Relaxed point defects in Li2TaNbO6 (R3)

Each is one defect in a periodic cell, named by the atoms that it adds and removes. Nearby atoms may have rearranged, and its site needn't be the most stable one. Unless it was free, the lattice is the bulk crystal's, which may come from another functional.

N in place of one O atom (Li38NNb19O113Ta19, charge -1), loosely relaxed in r2SCAN:
190
Lattice="7.7044 10.379 4.6134 12.8407 -1.4827 -4.6134 -5.1363 11.8617 -4.6134" pbc="T T T"
Li 7.706 10.38 -9.201
O 9.365 7.23 -7.636
O 7.041 8.944 -7.634
O 4.144 10.526 -7.635
O 9.282 10.52 -7.637
O 6.794 11.671 -7.633
O 9.608 13.392 -7.629
Li 5.14 8.904 -6.949
Li 10.277 8.901 -6.949
Li 7.686 13.36 -6.937
Nb 10.269 5.934 -6.229
Nb 2.563 10.387 -6.235
Nb 7.717 10.392 -6.222
Nb 10.276 14.828 -6.225
O 11.173 1.293 -5.312
O 11.28 4.588 -5.32
O 8.593 5.746 -5.33
O 5.801 7.477 -5.314
O 10.945 7.472 -5.315
O 3.57 9.038 -5.315
O 8.713 9.024 -5.316
O 0.895 10.183 -5.317
O 6.042 10.18 -5.312
O 11.18 10.18 -5.313
O -1.907 11.92 -5.314
O 3.226 11.91 -5.3
O 8.411 11.897 -5.297
N 6.163 13.474 -5.3
O 11.293 13.479 -5.32
O 8.649 14.642 -5.274
O 10.95 16.377 -5.317
O 13.847 17.929 -5.314
Li 10.267 2.981 -4.573
Li 2.572 7.419 -4.59
Li 7.703 7.418 -4.592
Li 12.845 7.414 -4.59
Li -0.002 11.861 -4.59
Li 5.131 11.85 -4.576
Li 10.289 11.866 -4.58
Li 7.691 16.308 -4.587
Li 12.845 16.313 -4.59
Ta 7.647 13.342 -3.951
Ta 10.271 0.011 -3.931
Ta 12.84 4.449 -3.932
Ta 7.721 4.457 -3.926
Ta 0.002 8.898 -3.935
Ta 5.139 8.9 -3.938
Ta 10.276 8.896 -3.937
Ta -2.567 13.348 -3.936
Ta 12.843 13.346 -3.935
Ta 2.58 13.365 -3.943
Ta 10.273 17.793 -3.937
Ta 15.41 17.8 -3.934
O 9.35 4.303 -3.055
O 9.59 1.535 -3.04
O 6.706 3.115 -3.022
O 11.853 3.116 -3.032
O 4.223 4.269 -3.013
O 14.502 4.262 -3.018
O 1.905 5.983 -3.019
O 7.03 5.991 -3.025
O 12.182 5.981 -3.022
O -0.99 7.558 -3.022
O 4.146 7.558 -3.023
O 9.287 7.553 -3.02
O 14.422 7.555 -3.019
O 1.659 8.716 -3.016
O 6.792 8.715 -3.019
O 11.936 8.707 -3.021
O -0.665 10.427 -3.021
O 4.471 10.423 -3.014
O 9.613 10.412 -3.011
O 14.743 10.427 -3.019
O 1.57 12.01 -3.023
O 6.723 11.987 -2.975
O 11.865 12.002 -3.02
O 9.385 13.128 -3.022
O -0.915 13.16 -3.016
O 4.215 13.152 -2.995
O 14.504 13.16 -3.023
O 1.9 14.877 -3.011
O 7.057 14.873 -2.981
O 12.174 14.875 -3.025
O 4.149 16.452 -3.014
O 9.287 16.459 -3.012
O 14.417 16.456 -3.025
O 6.799 17.61 -3.004
O 11.929 17.613 -3.022
O 9.607 19.325 -3.026
Li 7.71 1.507 -2.33
Li 0.003 5.937 -2.335
Li 5.138 5.937 -2.336
Li 10.278 5.916 -2.328
Li 15.414 5.932 -2.336
Li 2.569 10.39 -2.337
Li 7.713 10.373 -2.323
Li 12.841 10.382 -2.332
Li 0.003 14.83 -2.334
Li 5.145 14.822 -2.343
Li 10.267 14.818 -2.345
Li 15.407 14.834 -2.336
Li 7.708 19.281 -2.335
Nb 10.318 2.898 -1.576
Nb 0.001 2.971 -1.615
Nb 5.144 2.966 -1.616
Nb 2.571 7.418 -1.617
Nb 7.71 7.411 -1.62
Nb 12.841 7.416 -1.616
Nb 17.981 7.417 -1.616
Nb 0.013 11.865 -1.623
Nb 5.141 11.86 -1.609
Nb 10.257 11.889 -1.636
Nb 15.412 11.869 -1.616
Nb 2.573 16.313 -1.617
Nb 7.71 16.312 -1.612
Nb 12.84 16.311 -1.617
Nb 5.136 20.75 -1.626
O 1.002 1.621 -0.698
O 6.127 1.614 -0.693
O 3.466 2.77 -0.701
O 8.572 2.754 -0.692
O 0.673 4.513 -0.701
O 5.805 4.511 -0.7
O 10.943 4.537 -0.686
O 3.574 6.069 -0.699
O 8.7 6.073 -0.69
O 13.845 6.066 -0.7
O 0.902 7.221 -0.703
O 6.037 7.221 -0.702
O 11.176 7.231 -0.699
O 16.309 7.222 -0.701
O 3.238 8.957 -0.697
O 8.368 8.96 -0.699
O 13.512 8.96 -0.702
O 18.645 8.958 -0.7
O 1.008 10.512 -0.699
O 6.133 10.508 -0.682
O 11.282 10.529 -0.704
O 16.415 10.515 -0.703
O 3.466 11.662 -0.693
O 8.603 11.664 -0.692
O 13.745 11.673 -0.7
O 0.674 13.406 -0.7
O 5.803 13.403 -0.688
O 10.942 13.413 -0.694
O 16.07 13.412 -0.706
O 3.574 14.964 -0.695
O 8.71 14.966 -0.689
O 13.835 14.966 -0.713
O 0.906 16.119 -0.697
O 6.039 16.119 -0.69
O 11.17 16.119 -0.699
O 3.238 17.855 -0.699
O 8.378 17.859 -0.693
O 6.143 19.411 -0.697
O 3.466 20.562 -0.704
Li 7.712 4.441 0.016
Li 2.574 4.451 0.025
Li 5.138 8.893 0.028
Li 10.276 8.906 0.016
Li 15.411 8.901 0.023
Li 2.573 13.345 0.024
Li 7.708 13.345 0.026
Li 12.844 13.352 0.024
Li 5.139 17.796 0.024
Ta 5.142 5.933 0.677
Ta 10.287 5.912 0.665
Ta 2.569 10.382 0.68
Ta 7.707 10.38 0.679
Ta 12.83 10.388 0.668
Ta 5.138 14.83 0.679
Ta 10.276 14.832 0.679
O 4.154 4.591 1.589
O 6.797 5.746 1.596
O 4.474 7.461 1.592
O 9.621 7.461 1.588
O 6.716 9.037 1.598
O 11.851 9.043 1.592
O 4.226 10.193 1.597
O 9.362 10.195 1.596
O 14.49 10.199 1.594
O 7.041 11.909 1.597
O 12.173 11.915 1.594
O 4.148 13.488 1.595
O 9.282 13.49 1.596
O 6.793 14.644 1.599
O 4.47 16.358 1.593
Li 7.717 7.415 2.273
Li 5.139 11.865 2.281
Li 10.274 11.865 2.279

Sn in place of one Ta atom (Li16Nb8O48SnTa7, charge -1), loosely relaxed in r2SCAN:
80
Lattice="-5.1363 -8.8963 0 -10.2726 0 0 -5.1363 -2.9654 -9.2268" pbc="T T T"
Li -12.82 -7.427 -9.191
Li -7.701 -7.398 -9.187
Li -10.294 -2.975 -9.175
Li -5.138 -2.971 -9.213
Sn -10.271 -5.934 -8.596
Ta -17.977 -10.371 -8.544
Ta -12.85 -10.383 -8.545
Ta -15.406 -5.937 -8.545
O -11.19 -10.571 -7.624
O -16.326 -10.55 -7.631
O -13.524 -8.864 -7.636
O -8.383 -8.86 -7.626
O -16.377 -7.286 -7.637
O -11.305 -7.348 -7.612
O -13.754 -6.104 -7.625
O -8.526 -6.119 -7.614
O -5.799 -4.406 -7.629
O -10.98 -4.334 -7.604
O -13.834 -2.824 -7.631
O -8.683 -2.83 -7.623
Li -10.283 -8.895 -6.956
Li -7.698 -4.46 -6.96
Li -12.834 -4.449 -6.953
Li -15.408 -8.901 -6.917
Nb -12.784 -7.409 -6.255
Nb -7.737 -7.364 -6.255
Nb -10.299 -3.018 -6.25
Nb -5.136 -2.963 -6.232
O -14.752 -10.327 -5.327
O -9.606 -10.321 -5.309
O -11.843 -8.775 -5.285
O -16.974 -8.741 -5.323
O -14.493 -7.616 -5.331
O -9.381 -7.61 -5.304
O -12.172 -5.863 -5.299
O -7.023 -5.869 -5.289
O -14.41 -4.311 -5.303
O -9.275 -4.323 -5.293
O -6.806 -3.167 -5.312
O -11.956 -3.144 -5.284
Li -7.69 -10.352 -4.588
Li -15.393 -5.961 -4.595
Li -10.275 -5.935 -4.582
Li -7.733 -1.485 -4.594
Ta -15.411 -8.901 -3.994
Ta -10.28 -8.901 -3.932
Ta -12.844 -4.441 -3.932
Ta -7.702 -4.448 -3.931
O -13.756 -9.104 -3.03
O -8.617 -9.082 -3.021
O -10.941 -7.37 -3.012
O -5.779 -7.364 -3.031
O -13.826 -5.792 -3.021
O -8.693 -5.796 -3.012
O -11.187 -4.636 -3.008
O -6.05 -4.633 -3.01
O -8.379 -2.924 -3.023
O -3.242 -2.92 -3.005
O -6.123 -1.352 -3.018
O -11.274 -1.328 -3.032
Li -12.854 -7.428 -2.347
Li -7.68 -7.423 -2.346
Li -5.153 -2.976 -2.315
Li -10.283 -2.943 -2.345
Nb -10.27 -5.929 -1.611
Nb -5.134 -5.942 -1.615
Nb -7.714 -1.474 -1.616
Nb -2.566 -1.477 -1.613
O -12.177 -8.834 -0.701
O -7.029 -8.827 -0.702
O -14.406 -7.291 -0.696
O -9.278 -7.282 -0.689
O -11.943 -6.126 -0.697
O -6.808 -6.133 -0.708
O -9.599 -4.391 -0.695
O -4.436 -4.404 -0.723
O -11.831 -2.827 -0.702
O -6.728 -2.847 -0.723
O -9.383 -1.677 -0.704
O -4.235 -1.627 -0.705

Sn in place of one Ta atom (Li16Nb8O48SnTa7, charge +1), loosely relaxed in r2SCAN:
80
Lattice="-5.1363 -8.8963 0 -10.2726 0 0 -5.1363 -2.9654 -9.2268" pbc="T T T"
Li -5.171 -2.96 -9.156
Li -12.877 -7.453 -9.066
Ta -12.881 -10.415 -8.561
Sn -10.104 -6.107 -8.587
Ta -17.972 -10.374 -8.535
Ta -15.413 -5.935 -8.535
O -11.49 -4.629 -8.294
O -8.798 -2.906 -7.676
O -16.325 -10.635 -7.599
O -11.243 -10.616 -7.609
O -13.531 -8.908 -7.612
O -8.357 -8.833 -7.632
O -11.271 -7.404 -7.607
O -16.393 -7.286 -7.634
O -13.786 -6.176 -7.599
O -5.795 -4.414 -7.61
O -13.858 -2.8 -7.63
O -8.469 -6.048 -7.523
Li -15.413 -8.827 -6.988
Li -12.96 -4.479 -6.959
Li -10.273 -8.957 -6.922
Li -7.678 -4.411 -6.918
Nb -12.768 -7.438 -6.241
Nb -7.71 -7.371 -6.224
Nb -5.137 -2.965 -6.224
Nb -10.168 -2.834 -6.152
O -11.885 -3.236 -5.415
O -9.622 -10.327 -5.298
O -16.936 -8.802 -5.338
O -11.832 -8.791 -5.257
O -14.49 -7.631 -5.313
O -9.346 -7.631 -5.288
O -12.139 -5.89 -5.32
O -14.379 -4.314 -5.33
O -9.269 -4.306 -5.318
O -6.815 -3.18 -5.302
O -14.628 -10.308 -5.218
O -6.999 -5.894 -5.227
Li -15.347 -5.91 -4.634
Li -10.244 -5.935 -4.564
Li -12.843 -1.52 -4.615
Li -7.6 -1.495 -4.599
Ta -15.49 -8.802 -3.976
Ta -12.814 -4.475 -3.964
Ta -10.267 -8.897 -3.905
Ta -7.679 -4.451 -3.91
O -3.159 -2.901 -3.092
O -8.608 -9.1 -3.004
O -13.78 -8.967 -3.006
O -10.916 -7.356 -3.015
O -5.863 -7.325 -3.008
O -13.842 -5.778 -3.038
O -8.688 -5.779 -3.009
O -11.169 -4.647 -3.015
O -6.051 -4.582 -2.96
O -11.214 -1.324 -3.032
O -6.13 -1.343 -2.962
O -8.319 -2.903 -2.934
Li -5.019 -2.942 -2.429
Li -7.763 -7.426 -2.312
Li -12.798 -7.326 -2.329
Li -10.278 -2.972 -2.308
Nb -7.852 -1.287 -1.724
Nb -5.161 -5.962 -1.607
Nb -10.257 -5.91 -1.606
Nb -2.534 -1.502 -1.627
O -12.213 -8.723 -0.771
O -4.382 -4.422 -0.765
O -7.04 -8.845 -0.692
O -14.436 -7.264 -0.663
O -9.271 -7.298 -0.713
O -11.919 -6.117 -0.681
O -6.816 -6.127 -0.657
O -9.574 -4.38 -0.691
O -11.811 -2.859 -0.717
O -4.196 -1.743 -0.725
O -9.408 -1.641 -0.693
O -6.794 -2.488 -0.303
Li -5.176 -0.077 -0.097
Li -12.729 -4.489 -0.001

Sn in place of one Ta atom (Li16Nb8O48SnTa7, charge +3), loosely relaxed in r2SCAN:
80
Lattice="-5.1363 -8.8963 0 -10.2726 0 0 -5.1363 -2.9654 -9.2268" pbc="T T T"
Li -5.131 -2.986 -9.167
Li -12.901 -7.445 -9.066
Sn -10.047 -6.147 -8.701
O -11.932 -4.431 -8.725
Ta -12.831 -10.374 -8.533
Ta -15.433 -5.917 -8.519
Ta -17.996 -10.336 -8.449
O -16.43 -7.299 -7.654
O -11.21 -10.579 -7.566
O -13.495 -8.862 -7.602
O -8.39 -8.833 -7.59
O -11.261 -7.244 -7.602
O -13.8 -6.149 -7.586
O -5.812 -4.402 -7.601
O -13.859 -2.818 -7.603
O -8.789 -2.84 -7.645
O -16.335 -10.645 -7.547
O -8.525 -6.018 -7.47
Li -15.388 -8.815 -7.044
Li -7.705 -4.354 -6.966
Li -10.318 -8.885 -6.876
Li -13.064 -4.46 -6.849
Nb -12.785 -7.385 -6.225
Nb -7.72 -7.342 -6.24
Nb -5.137 -2.949 -6.211
Nb -10.153 -2.806 -6.095
O -11.875 -3.208 -5.367
O -9.621 -10.335 -5.256
O -16.943 -8.78 -5.311
O -11.791 -8.741 -5.302
O -14.471 -7.616 -5.276
O -9.323 -7.641 -5.263
O -12.147 -5.839 -5.316
O -14.38 -4.299 -5.313
O -9.264 -4.308 -5.323
O -6.814 -3.19 -5.273
O -14.596 -10.279 -5.164
O -6.95 -5.903 -5.208
Li -12.674 -10.356 -4.841
Li -15.289 -5.911 -4.629
Li -10.263 -5.931 -4.615
Li -2.587 -1.508 -4.609
Ta -15.528 -8.792 -3.991
Ta -7.638 -4.535 -3.958
Ta -10.264 -8.889 -3.906
Ta -12.821 -4.436 -3.945
O -13.875 -5.759 -3.062
O -3.163 -2.872 -3.06
O -8.63 -9.093 -2.958
O -10.94 -7.379 -3.003
O -5.855 -7.319 -2.988
O -8.702 -5.807 -3.024
O -11.21 -4.674 -2.957
O -8.449 -2.964 -2.979
O -11.212 -1.301 -2.989
O -6.191 -1.342 -2.991
O -13.767 -8.916 -2.936
O -6.096 -4.566 -2.881
Li -5.051 -2.923 -2.537
Li -12.807 -7.225 -2.434
Li -7.754 -7.431 -2.291
Li -10.408 -3.025 -2.27
Nb -7.973 -1.461 -1.955
Nb -5.109 -6.012 -1.596
Nb -10.217 -5.933 -1.628
Nb -2.532 -1.47 -1.607
O -4.25 -4.492 -0.775
O -7.022 -8.84 -0.657
O -14.34 -7.341 -0.686
O -9.183 -7.27 -0.716
O -11.889 -6.358 -0.69
O -9.634 -4.406 -0.666
O -11.824 -2.842 -0.705
O -9.378 -1.686 -0.692
O -4.228 -1.697 -0.659
O -6.735 -6.099 -0.604
O -6.788 -2.631 -0.446
O -6.881 -0.3 -0.406
Li -10.078 -8.853 -0.105
Li -12.629 -4.564 -0.119

Sn in place of one Ta atom (Li16Nb8O48SnTa7, atomic moments summing to 0.8 μB), loosely relaxed in r2SCAN:
80
Lattice="-5.1363 -8.8963 0 -10.2726 0 0 -5.1363 -2.9654 -9.2268" pbc="T T T"
Li -17.936 -7.422 -9.219
Li -12.841 -7.425 -9.197
Li -5.155 -2.983 -9.216
Sn -10.243 -5.993 -8.672
Ta -18.015 -10.389 -8.567
Ta -12.851 -10.382 -8.544
Ta -15.41 -5.93 -8.542
O -16.327 -10.649 -7.636
O -11.195 -10.571 -7.62
O -13.521 -8.862 -7.628
O -8.364 -8.879 -7.627
O -16.398 -7.282 -7.643
O -11.302 -7.33 -7.615
O -13.766 -6.111 -7.622
O -8.55 -6.113 -7.605
O -11.007 -4.384 -7.586
O -5.807 -4.402 -7.629
O -13.847 -2.835 -7.634
O -8.709 -2.834 -7.624
Li -7.703 -4.447 -6.977
Li -15.407 -8.886 -6.923
Li -10.278 -8.895 -6.948
Li -12.88 -4.451 -6.927
Nb -12.799 -7.404 -6.251
Nb -7.726 -7.375 -6.246
Nb -5.143 -2.96 -6.229
Nb -10.244 -2.927 -6.173
O -14.716 -10.295 -5.303
O -9.611 -10.318 -5.313
O -16.962 -8.754 -5.329
O -11.847 -8.763 -5.283
O -14.502 -7.619 -5.328
O -9.379 -7.613 -5.31
O -12.165 -5.85 -5.312
O -7.025 -5.877 -5.282
O -14.409 -4.303 -5.298
O -9.292 -4.328 -5.303
O -6.816 -3.176 -5.312
O -11.929 -3.146 -5.289
Li -7.694 -10.355 -4.594
Li -15.388 -5.946 -4.616
Li -10.274 -5.945 -4.593
Li -7.698 -1.477 -4.582
Ta -15.417 -8.865 -3.955
Ta -10.278 -8.896 -3.934
Ta -7.694 -4.454 -3.931
Ta -12.847 -4.446 -3.931
O -13.762 -9.095 -3.015
O -8.617 -9.086 -3.02
O -10.935 -7.37 -3.011
O -5.807 -7.353 -3.024
O -13.833 -5.801 -3.03
O -8.697 -5.79 -3.014
O -11.195 -4.635 -3
O -6.052 -4.631 -3
O -8.38 -2.923 -3.03
O -3.238 -2.918 -3.014
O -11.269 -1.326 -3.032
O -6.124 -1.349 -3.017
Li -12.838 -7.425 -2.362
Li -5.137 -2.962 -2.365
Li -7.706 -7.422 -2.345
Li -10.284 -2.947 -2.348
Nb -10.266 -5.921 -1.618
Nb -5.144 -5.947 -1.629
Nb -7.714 -1.49 -1.625
Nb -2.562 -1.478 -1.624
O -12.166 -8.859 -0.691
O -7.04 -8.828 -0.698
O -14.412 -7.306 -0.697
O -9.262 -7.269 -0.692
O -11.934 -6.153 -0.689
O -6.797 -6.127 -0.69
O -9.606 -4.388 -0.693
O -4.399 -4.431 -0.745
O -6.722 -2.855 -0.716
O -11.839 -2.824 -0.703
O -9.383 -1.684 -0.704
O -4.242 -1.643 -0.701
Li -10.253 -8.87 -0.027

Sn in place of one Ta atom (Li16Nb8O48SnTa7, charge +2, atomic moments summing to 0.9 μB), loosely relaxed in r2SCAN:
80
Lattice="-5.1363 -8.8963 0 -10.2726 0 0 -5.1363 -2.9654 -9.2268" pbc="T T T"
Li -12.911 -7.535 -9.061
Li -5.167 -2.958 -9.144
Sn -10.013 -6.196 -8.608
Ta -17.978 -10.373 -8.533
Ta -12.87 -10.413 -8.547
Ta -15.415 -5.925 -8.527
O -11.649 -4.804 -8.426
O -8.797 -2.892 -7.659
O -16.323 -10.679 -7.612
O -11.233 -10.602 -7.597
O -13.519 -8.896 -7.613
O -8.351 -8.825 -7.643
O -11.271 -7.372 -7.627
O -16.39 -7.284 -7.628
O -13.777 -6.157 -7.599
O -5.793 -4.404 -7.609
O -13.862 -2.8 -7.624
O -8.453 -6.018 -7.478
Li -15.41 -8.834 -7.021
Li -10.27 -8.942 -6.914
Li -13.044 -4.438 -6.876
Li -7.673 -4.378 -6.904
Nb -12.789 -7.425 -6.229
Nb -7.704 -7.349 -6.217
Nb -5.141 -2.95 -6.221
Nb -10.165 -2.819 -6.129
O -11.892 -3.234 -5.415
O -9.628 -10.322 -5.281
O -16.954 -8.82 -5.345
O -11.834 -8.776 -5.26
O -14.504 -7.619 -5.323
O -9.342 -7.64 -5.281
O -12.138 -5.874 -5.329
O -14.384 -4.299 -5.318
O -9.27 -4.295 -5.307
O -6.818 -3.184 -5.298
O -14.626 -10.287 -5.203
O -6.994 -5.895 -5.204
Li -7.593 -1.498 -4.66
Li -15.343 -5.897 -4.643
Li -10.241 -5.926 -4.58
Li -12.87 -1.531 -4.622
Ta -15.545 -8.806 -4.003
Ta -12.811 -4.466 -3.956
Ta -10.274 -8.885 -3.903
Ta -7.68 -4.432 -3.895
O -13.847 -5.78 -3.057
O -3.162 -2.892 -3.076
O -8.631 -9.107 -2.969
O -13.794 -8.9 -3.029
O -10.918 -7.348 -3.013
O -5.879 -7.325 -3.02
O -8.692 -5.775 -3.01
O -11.173 -4.637 -3.005
O -11.221 -1.308 -3.003
O -6.062 -4.571 -2.929
O -8.332 -2.882 -2.941
O -6.153 -1.333 -2.95
Li -5.04 -2.939 -2.492
Li -7.774 -7.42 -2.308
Li -12.781 -7.272 -2.322
Li -10.284 -2.975 -2.306
Nb -7.909 -1.215 -1.803
Nb -5.16 -5.99 -1.628
Nb -10.243 -5.896 -1.617
Nb -2.551 -1.506 -1.613
O -4.312 -4.468 -0.793
O -7.051 -8.86 -0.674
O -12.186 -8.769 -0.746
O -14.421 -7.292 -0.681
O -9.242 -7.275 -0.713
O -11.906 -6.156 -0.688
O -6.793 -6.137 -0.65
O -9.582 -4.374 -0.682
O -11.821 -2.85 -0.701
O -4.241 -1.757 -0.665
O -9.388 -1.648 -0.693
O -6.802 -2.556 -0.353
Li -10.263 -8.874 -0.174
Li -12.674 -4.533 -0.032

Mo in place of one Ta atom (Li16MoNb8O48Ta7, charge -1, atomic moments summing to 1.9 μB), loosely relaxed in r2SCAN:
80
Lattice="-5.1363 -8.8963 0 -10.2726 0 0 -5.1363 -2.9654 -9.2268" pbc="T T T"
Li -12.816 -7.404 -9.213
Li -7.724 -7.407 -9.209
Li -15.412 -2.978 -9.226
Li -10.26 -2.992 -9.212
Ta -17.981 -10.382 -8.554
Ta -12.826 -10.384 -8.57
Ta -15.421 -5.928 -8.555
Mo -10.259 -5.898 -8.601
O -16.331 -10.565 -7.627
O -11.181 -10.557 -7.623
O -13.513 -8.861 -7.631
O -8.372 -8.864 -7.631
O -16.408 -7.279 -7.638
O -13.779 -6.117 -7.621
O -8.624 -6.149 -7.611
O -10.94 -4.405 -7.605
O -5.812 -4.399 -7.635
O -13.833 -2.833 -7.63
O -8.689 -2.811 -7.631
O -11.285 -7.241 -7.525
Li -12.845 -4.483 -6.95
Li -7.716 -4.445 -6.967
Li -15.393 -8.902 -6.934
Li -10.256 -8.874 -6.945
Nb -12.775 -7.434 -6.285
Nb -10.286 -2.999 -6.264
Nb -7.716 -7.392 -6.245
Nb -5.134 -2.961 -6.23
O -14.756 -10.338 -5.313
O -9.6 -10.329 -5.303
O -16.988 -8.757 -5.31
O -11.841 -8.796 -5.279
O -14.513 -7.618 -5.313
O -9.373 -7.627 -5.299
O -12.211 -5.869 -5.272
O -7.032 -5.866 -5.306
O -14.428 -4.31 -5.295
O -9.269 -4.323 -5.311
O -11.959 -3.156 -5.302
O -6.811 -3.164 -5.318
Li -15.389 -5.962 -4.623
Li -10.287 -5.947 -4.621
Li -12.822 -1.48 -4.591
Li -7.723 -1.496 -4.612
Ta -15.386 -8.879 -3.985
Ta -10.285 -8.897 -3.937
Ta -12.83 -4.447 -3.95
Ta -7.706 -4.449 -3.943
O -13.748 -9.083 -3.011
O -8.622 -9.081 -3.01
O -10.942 -7.368 -3.017
O -5.804 -7.367 -3.014
O -13.837 -5.763 -2.986
O -8.696 -5.792 -3.019
O -11.184 -4.633 -3.01
O -6.06 -4.626 -3.005
O -8.373 -2.921 -3.021
O -3.239 -2.914 -3.014
O -6.111 -1.356 -3.006
O -11.25 -1.326 -3.031
Li -12.842 -7.406 -2.347
Li -7.691 -7.424 -2.347
Li -5.126 -2.96 -2.319
Li -10.282 -2.944 -2.348
Nb -10.268 -5.927 -1.613
Nb -5.138 -5.938 -1.628
Nb -7.703 -1.481 -1.621
Nb -2.557 -1.48 -1.639
O -12.171 -8.84 -0.69
O -7.024 -8.814 -0.698
O -14.407 -7.287 -0.696
O -9.285 -7.283 -0.693
O -11.946 -6.128 -0.703
O -6.829 -6.117 -0.701
O -9.594 -4.398 -0.692
O -11.823 -2.841 -0.709
O -6.696 -2.806 -0.69
O -9.378 -1.685 -0.697
O -4.171 -1.654 -0.677
O -4.531 -4.419 -0.645

Mo in place of one Ta atom (Li16MoNb8O48Ta7, charge -3, atomic moments summing to 1.9 μB), loosely relaxed in r2SCAN:
80
Lattice="-5.1363 -8.8963 0 -10.2726 0 0 -5.1363 -2.9654 -9.2268" pbc="T T T"
Li -7.719 -7.391 -9.19
Li -10.287 -3.008 -9.206
Mo -10.275 -5.93 -8.664
Ta -17.952 -10.365 -8.585
Ta -12.834 -10.385 -8.57
Ta -15.381 -5.941 -8.582
O -11.188 -10.555 -7.617
O -16.314 -10.531 -7.622
O -13.525 -8.865 -7.628
O -8.393 -8.866 -7.615
O -16.369 -7.256 -7.598
O -13.751 -6.096 -7.617
O -8.559 -6.125 -7.574
O -5.82 -4.409 -7.624
O -10.954 -4.343 -7.577
O -13.819 -2.793 -7.593
O -8.674 -2.827 -7.625
O -11.288 -7.293 -7.549
Li -12.825 -4.46 -6.971
Li -7.715 -4.454 -6.953
Li -15.41 -8.89 -6.917
Li -10.25 -8.889 -6.936
Nb -12.764 -7.433 -6.292
Nb -7.735 -7.358 -6.314
Nb -10.308 -3.026 -6.291
Nb -5.126 -2.999 -6.274
O -14.742 -10.32 -5.324
O -9.623 -10.341 -5.258
O -16.978 -8.765 -5.32
O -11.855 -8.794 -5.268
O -14.507 -7.602 -5.316
O -9.389 -7.61 -5.279
O -12.18 -5.863 -5.284
O -14.419 -4.332 -5.292
O -9.27 -4.314 -5.292
O -11.963 -3.143 -5.268
O -6.817 -3.141 -5.29
O -7.031 -5.876 -5.241
Li -17.964 -10.354 -4.63
Li -15.403 -5.975 -4.622
Li -10.27 -5.939 -4.624
Li -7.743 -1.489 -4.604
Ta -15.412 -8.893 -4.029
Ta -10.254 -8.905 -3.969
Ta -12.834 -4.45 -3.956
Ta -7.673 -4.438 -3.97
O -13.766 -9.08 -3.026
O -8.606 -9.066 -3.006
O -10.956 -7.376 -3.002
O -5.806 -7.373 -3.026
O -13.826 -5.8 -3.007
O -8.689 -5.749 -2.978
O -11.192 -4.632 -3.002
O -6.041 -4.608 -2.996
O -8.398 -2.916 -3.015
O -3.246 -2.934 -2.999
O -11.26 -1.342 -3.031
O -6.115 -1.319 -2.971
Li -7.676 -7.402 -2.36
Li -12.846 -7.445 -2.347
Li -5.138 -2.954 -2.327
Li -10.28 -2.949 -2.336
Nb -10.265 -5.965 -1.656
Nb -7.716 -1.498 -1.66
Nb -5.119 -5.949 -1.643
Nb -2.554 -1.48 -1.647
O -12.188 -8.845 -0.664
O -7.015 -8.821 -0.688
O -14.411 -7.31 -0.689
O -9.278 -7.301 -0.684
O -11.959 -6.103 -0.676
O -6.815 -6.127 -0.693
O -9.616 -4.404 -0.652
O -4.465 -4.449 -0.687
O -11.841 -2.839 -0.694
O -6.766 -2.834 -0.704
O -9.411 -1.66 -0.689
O -4.196 -1.645 -0.705
Li -7.695 -4.456 -0.003
Li -10.269 -0.012 -0.005

Mo in place of one Ta atom (Li16MoNb8O48Ta7, charge -2, atomic moments summing to 2.8 μB), loosely relaxed in r2SCAN:
80
Lattice="-5.1363 -8.8963 0 -10.2726 0 0 -5.1363 -2.9654 -9.2268" pbc="T T T"
Li -12.814 -7.403 -9.219
Li -7.734 -7.399 -9.188
Li -10.264 -3.009 -9.198
Ta -17.985 -10.388 -8.555
Ta -12.82 -10.379 -8.575
Ta -15.418 -5.924 -8.557
Mo -10.273 -5.935 -8.649
O -16.327 -10.551 -7.629
O -11.174 -10.556 -7.622
O -13.52 -8.86 -7.633
O -8.372 -8.879 -7.625
O -16.381 -7.287 -7.636
O -8.581 -6.154 -7.563
O -13.774 -6.106 -7.627
O -10.918 -4.365 -7.565
O -5.817 -4.401 -7.628
O -13.826 -2.844 -7.625
O -8.676 -2.802 -7.624
O -11.292 -7.247 -7.54
Li -12.822 -4.485 -6.962
Li -7.73 -4.444 -6.958
Li -15.407 -8.905 -6.911
Li -10.25 -8.866 -6.947
Nb -12.779 -7.441 -6.293
Nb -7.728 -7.344 -6.277
Nb -10.305 -3.021 -6.288
Nb -5.135 -2.961 -6.226
O -14.748 -10.322 -5.316
O -9.593 -10.335 -5.298
O -16.98 -8.755 -5.316
O -11.837 -8.798 -5.282
O -14.507 -7.596 -5.312
O -9.373 -7.634 -5.293
O -12.203 -5.865 -5.277
O -7.007 -5.854 -5.283
O -14.431 -4.315 -5.293
O -9.259 -4.31 -5.287
O -11.968 -3.144 -5.283
O -6.803 -3.149 -5.307
Li -17.947 -10.352 -4.605
Li -15.392 -5.966 -4.61
Li -10.278 -5.941 -4.634
Li -7.745 -1.484 -4.604
Ta -15.407 -8.893 -4.021
Ta -12.824 -4.445 -3.96
Ta -10.284 -8.896 -3.941
Ta -7.706 -4.451 -3.938
O -13.756 -9.076 -3.029
O -8.626 -9.081 -3.003
O -10.944 -7.368 -3.015
O -5.809 -7.375 -3.021
O -13.83 -5.772 -2.997
O -8.693 -5.796 -3.012
O -11.183 -4.634 -3.007
O -6.057 -4.613 -3.005
O -8.378 -2.922 -3.016
O -3.247 -2.926 -3.008
O -6.111 -1.355 -3.01
O -11.256 -1.331 -3.024
Li -12.851 -7.424 -2.354
Li -7.682 -7.426 -2.351
Li -5.14 -2.97 -2.314
Li -10.283 -2.936 -2.347
Nb -5.125 -5.952 -1.642
Nb -10.272 -5.927 -1.61
Nb -7.718 -1.472 -1.631
Nb -2.559 -1.49 -1.647
O -12.161 -8.829 -0.697
O -7.032 -8.817 -0.691
O -14.398 -7.312 -0.692
O -9.289 -7.286 -0.691
O -11.946 -6.119 -0.701
O -6.825 -6.117 -0.697
O -4.51 -4.455 -0.666
O -9.589 -4.399 -0.692
O -11.828 -2.851 -0.701
O -6.751 -2.782 -0.682
O -9.407 -1.678 -0.704
O -4.17 -1.676 -0.674
Li -10.28 -0.013 -0.009
